Relaxed structures from a DFT study of HI adsorbed on Mo(321)

They can include metastable forms and reference structures, such as a clean host or a free molecule. Learned potentials proposed many of the starting structures, and made any amorphous part.

A slab (HIMo66), relaxed in rev-vdW-DF2 with the first 30 atoms held:
68
Lattice="9.9571 0 0 -1.9914 11.1768 0 0 0 25" pbc="T T F"
Mo 0 0 6
Mo 7.966 1.863 6
Mo 5.974 3.726 6
Mo 3.983 5.588 6
Mo 1.991 7.451 6
Mo 0 9.314 6
Mo 2.987 0.532 6.841
Mo 0.996 2.395 6.841
Mo 8.961 4.258 6.841
Mo 6.97 6.121 6.841
Mo 4.978 7.983 6.841
Mo 2.987 9.846 6.841
Mo 5.974 1.065 7.683
Mo 3.983 2.927 7.683
Mo 1.991 4.79 7.683
Mo 0 6.653 7.683
Mo 7.966 8.516 7.683
Mo 5.974 10.379 7.683
Mo 8.961 1.597 8.525
Mo 6.97 3.46 8.525
Mo 4.978 5.322 8.525
Mo 2.987 7.185 8.525
Mo 0.996 9.048 8.525
Mo -0.996 10.911 8.525
Mo 3.983 0.266 9.366
Mo 1.991 2.129 9.366
Mo 0 3.992 9.366
Mo 7.966 5.854 9.366
Mo 5.974 7.717 9.366
Mo 3.983 9.58 9.366
Mo 6.987 0.787 10.217
Mo 4.998 2.65 10.216
Mo 3.01 4.519 10.216
Mo 1.018 6.38 10.216
Mo -0.974 8.244 10.215
Mo 6.991 10.104 10.218
Mo 0.034 1.301 11.064
Mo 8.005 3.163 11.069
Mo 6.013 5.029 11.066
Mo 4.021 6.894 11.068
Mo 2.034 8.758 11.073
Mo 0.039 10.621 11.067
Mo 3 1.856 11.867
Mo 1.035 3.705 11.905
Mo -0.959 5.569 11.904
Mo 7.007 7.428 11.904
Mo 5.014 9.293 11.91
Mo 3.019 11.159 11.919
Mo 7.991 0.509 12.778
Mo 5.991 2.383 12.767
Mo 4.005 4.241 12.77
Mo 2.013 6.107 12.772
Mo 0.027 7.972 12.771
Mo 7.992 9.828 12.777
Mo 0.975 1.086 13.473
Mo 8.928 2.948 13.479
Mo 6.939 4.801 13.482
Mo 4.948 6.671 13.478
Mo 2.963 8.529 13.491
Mo 0.983 10.42 13.482
Mo 1.981 3.425 14.227
Mo -0.025 5.298 14.218
Mo 7.945 7.148 14.217
Mo 5.954 9.02 14.238
Mo 3.929 1.602 14.258
Mo 4.013 10.853 14.256
I 5.95 1.678 16.299
H 5.345 1 17.765

A slab (HIMo66), relaxed in rev-vdW-DF2 with the first 30 atoms held:
68
Lattice="9.9571 0 0 -1.9914 11.1768 0 0 0 25" pbc="T T F"
Mo 0 0 6
Mo 7.966 1.863 6
Mo 5.974 3.726 6
Mo 3.983 5.588 6
Mo 1.991 7.451 6
Mo 0 9.314 6
Mo 2.987 0.532 6.841
Mo 0.996 2.395 6.841
Mo 8.961 4.258 6.841
Mo 6.97 6.121 6.841
Mo 4.978 7.983 6.841
Mo 2.987 9.846 6.841
Mo 5.974 1.065 7.683
Mo 3.983 2.927 7.683
Mo 1.991 4.79 7.683
Mo 0 6.653 7.683
Mo 7.966 8.516 7.683
Mo 5.974 10.379 7.683
Mo 8.961 1.597 8.525
Mo 6.97 3.46 8.525
Mo 4.978 5.322 8.525
Mo 2.987 7.185 8.525
Mo 0.996 9.048 8.525
Mo -0.996 10.911 8.525
Mo 3.983 0.266 9.366
Mo 1.991 2.129 9.366
Mo 0 3.992 9.366
Mo 7.966 5.854 9.366
Mo 5.974 7.717 9.366
Mo 3.983 9.58 9.366
Mo 6.991 0.787 10.217
Mo 5 2.658 10.21
Mo 3.009 4.518 10.216
Mo 1.018 6.38 10.217
Mo -0.975 8.241 10.217
Mo 6.988 10.103 10.22
Mo 0.038 1.302 11.074
Mo 8.004 3.164 11.068
Mo 6.013 5.034 11.068
Mo 4.027 6.894 11.07
Mo 2.03 8.757 11.063
Mo 0.039 10.616 11.071
Mo 3.025 1.845 11.904
Mo 1.031 3.704 11.903
Mo -0.957 5.564 11.905
Mo 7.009 7.435 11.908
Mo 5.009 9.302 11.92
Mo 3.001 11.172 11.878
Mo 7.98 0.507 12.785
Mo 6.003 2.376 12.763
Mo 4.005 4.243 12.772
Mo 2.019 6.108 12.773
Mo 0.028 7.965 12.773
Mo 8.006 9.828 12.778
Mo 0.963 1.091 13.483
Mo 8.925 2.939 13.482
Mo 6.937 4.813 13.482
Mo 4.952 6.664 13.488
Mo 2.963 8.54 13.459
Mo 0.982 10.404 13.473
Mo 3.981 1.58 14.23
Mo 1.964 3.435 14.218
Mo -0.019 5.288 14.217
Mo 7.947 7.167 14.235
Mo 5.99 8.979 14.254
Mo 3.947 10.968 14.266
I 4.463 9.418 16.604
H 5.29 10.382 17.782

A slab (HIMo66), relaxed in rev-vdW-DF2 with the first 30 atoms held:
68
Lattice="9.9571 0 0 -1.9914 11.1768 0 0 0 25" pbc="T T F"
Mo 0 0 6
Mo 7.966 1.863 6
Mo 5.974 3.726 6
Mo 3.983 5.588 6
Mo 1.991 7.451 6
Mo 0 9.314 6
Mo 2.987 0.532 6.841
Mo 0.996 2.395 6.841
Mo 8.961 4.258 6.841
Mo 6.97 6.121 6.841
Mo 4.978 7.983 6.841
Mo 2.987 9.846 6.841
Mo 5.974 1.065 7.683
Mo 3.983 2.927 7.683
Mo 1.991 4.79 7.683
Mo 0 6.653 7.683
Mo 7.966 8.516 7.683
Mo 5.974 10.379 7.683
Mo 8.961 1.597 8.525
Mo 6.97 3.46 8.525
Mo 4.978 5.322 8.525
Mo 2.987 7.185 8.525
Mo 0.996 9.048 8.525
Mo -0.996 10.911 8.525
Mo 3.983 0.266 9.366
Mo 1.991 2.129 9.366
Mo 0 3.992 9.366
Mo 7.966 5.854 9.366
Mo 5.974 7.717 9.366
Mo 3.983 9.58 9.366
Mo 6.991 0.795 10.21
Mo 5 2.655 10.216
Mo 3.01 4.518 10.217
Mo 1.016 6.378 10.217
Mo -0.978 8.24 10.22
Mo 6.991 10.101 10.217
Mo 0.038 1.301 11.068
Mo 8.004 3.171 11.068
Mo 6.019 5.031 11.07
Mo 4.021 6.894 11.063
Mo 2.03 8.753 11.071
Mo 0.038 10.616 11.074
Mo 3.022 1.841 11.903
Mo 1.034 3.7 11.905
Mo -0.956 5.572 11.908
Mo 7.001 7.439 11.92
Mo 4.992 9.309 11.879
Mo 3.025 11.159 11.904
Mo 7.994 0.513 12.763
Mo 5.997 2.38 12.772
Mo 4.011 4.245 12.773
Mo 2.019 6.102 12.773
Mo 0.039 7.964 12.778
Mo 7.98 9.821 12.784
Mo 0.959 1.076 13.482
Mo 8.929 2.95 13.482
Mo 6.945 4.801 13.488
Mo 4.954 6.677 13.459
Mo 2.973 8.541 13.473
Mo 0.963 10.405 13.482
Mo 3.956 1.572 14.218
Mo 1.973 3.425 14.216
Mo -0.019 5.304 14.235
Mo 3.981 10.893 14.23
Mo 7.982 7.114 14.254
Mo 5.938 9.106 14.266
I 6.454 7.553 16.603
H 7.274 8.521 17.785

A slab (HIMo66), relaxed in rev-vdW-DF2 with the first 30 atoms held:
68
Lattice="9.9571 0 0 -1.9914 11.1768 0 0 0 25" pbc="T T F"
Mo 0 0 6
Mo 7.966 1.863 6
Mo 5.974 3.726 6
Mo 3.983 5.588 6
Mo 1.991 7.451 6
Mo 0 9.314 6
Mo 2.987 0.532 6.841
Mo 0.996 2.395 6.841
Mo 8.961 4.258 6.841
Mo 6.97 6.121 6.841
Mo 4.978 7.983 6.841
Mo 2.987 9.846 6.841
Mo 5.974 1.065 7.683
Mo 3.983 2.927 7.683
Mo 1.991 4.79 7.683
Mo 0 6.653 7.683
Mo 7.966 8.516 7.683
Mo 5.974 10.379 7.683
Mo 8.961 1.597 8.525
Mo 6.97 3.46 8.525
Mo 4.978 5.322 8.525
Mo 2.987 7.185 8.525
Mo 0.996 9.048 8.525
Mo -0.996 10.911 8.525
Mo 3.983 0.266 9.366
Mo 1.991 2.129 9.366
Mo 0 3.992 9.366
Mo 7.966 5.854 9.366
Mo 5.974 7.717 9.366
Mo 3.983 9.58 9.366
Mo 6.991 0.787 10.218
Mo 4.998 2.656 10.224
Mo 3.009 4.514 10.223
Mo 1.017 6.378 10.211
Mo -0.974 8.237 10.214
Mo 6.989 10.106 10.214
Mo 0.04 1.306 11.072
Mo 8.003 3.163 11.067
Mo 6.015 5.039 11.075
Mo 4.02 6.892 11.063
Mo 2.033 8.76 11.066
Mo 0.038 10.619 11.069
Mo 3.02 1.829 11.916
Mo 1.027 3.702 11.896
Mo -0.966 5.565 11.903
Mo 7.018 7.438 11.903
Mo 5.015 9.279 11.911
Mo 3.028 11.155 11.903
Mo 1.995 6.11 12.734
Mo 7.99 0.516 12.777
Mo 6.005 2.375 12.785
Mo 4.02 4.227 12.755
Mo 0.017 7.975 12.776
Mo 7.994 9.835 12.766
Mo 0.96 1.084 13.493
Mo 8.957 2.937 13.488
Mo 6.98 4.809 13.468
Mo 4.936 6.666 13.54
Mo 2.946 8.55 13.488
Mo 0.97 10.389 13.486
Mo 3.967 1.529 14.227
Mo 2.004 3.452 14.241
Mo -0.025 5.316 14.216
Mo 7.96 7.165 14.229
Mo 5.954 9.023 14.218
Mo 3.965 10.883 14.23
I 3.563 5.459 15.734
H 4.718 4.599 16.719

A slab (HIMo66), relaxed in rev-vdW-DF2 with the first 30 atoms held:
68
Lattice="9.9571 0 0 -1.9914 11.1768 0 0 0 25" pbc="T T F"
Mo 0 0 6
Mo 7.966 1.863 6
Mo 5.974 3.726 6
Mo 3.983 5.588 6
Mo 1.991 7.451 6
Mo 0 9.314 6
Mo 2.987 0.532 6.841
Mo 0.996 2.395 6.841
Mo 8.961 4.258 6.841
Mo 6.97 6.121 6.841
Mo 4.978 7.983 6.841
Mo 2.987 9.846 6.841
Mo 5.974 1.065 7.683
Mo 3.983 2.927 7.683
Mo 1.991 4.79 7.683
Mo 0 6.653 7.683
Mo 7.966 8.516 7.683
Mo 5.974 10.379 7.683
Mo 8.961 1.597 8.525
Mo 6.97 3.46 8.525
Mo 4.978 5.322 8.525
Mo 2.987 7.185 8.525
Mo 0.996 9.048 8.525
Mo -0.996 10.911 8.525
Mo 3.983 0.266 9.366
Mo 1.991 2.129 9.366
Mo 0 3.992 9.366
Mo 7.966 5.854 9.366
Mo 5.974 7.717 9.366
Mo 3.983 9.58 9.366
Mo 6.993 0.792 10.222
Mo 4.997 2.652 10.216
Mo 3.007 4.517 10.219
Mo 1.021 6.375 10.219
Mo -0.974 8.241 10.217
Mo 6.989 10.099 10.203
Mo 0.039 1.3 11.063
Mo 8.004 3.174 11.065
Mo 6.011 5.03 11.073
Mo 4.025 6.897 11.075
Mo 2.035 8.752 11.068
Mo 0.04 10.624 11.072
Mo 3.021 1.841 11.915
Mo 1.032 3.692 11.914
Mo -0.954 5.566 11.905
Mo 7.006 7.419 11.911
Mo 5.018 9.294 11.899
Mo 3.015 11.152 11.902
Mo 7.968 0.528 12.727
Mo 7.989 9.822 12.731
Mo 5.983 2.386 12.777
Mo 4.009 4.251 12.773
Mo 2.022 6.103 12.781
Mo 0.038 7.958 12.774
Mo 0.93 1.061 13.546
Mo 8.919 2.957 13.475
Mo 6.941 4.803 13.489
Mo 4.96 6.696 13.492
Mo 2.985 8.527 13.493
Mo 0.989 10.388 13.469
Mo 3.965 1.578 14.23
Mo 1.972 3.438 14.222
Mo -0.021 5.297 14.233
Mo 7.966 7.139 14.219
Mo 3.963 10.897 14.207
Mo 6.019 9.079 14.26
I 7.919 10.75 15.886
H 9.207 0.575 17.124
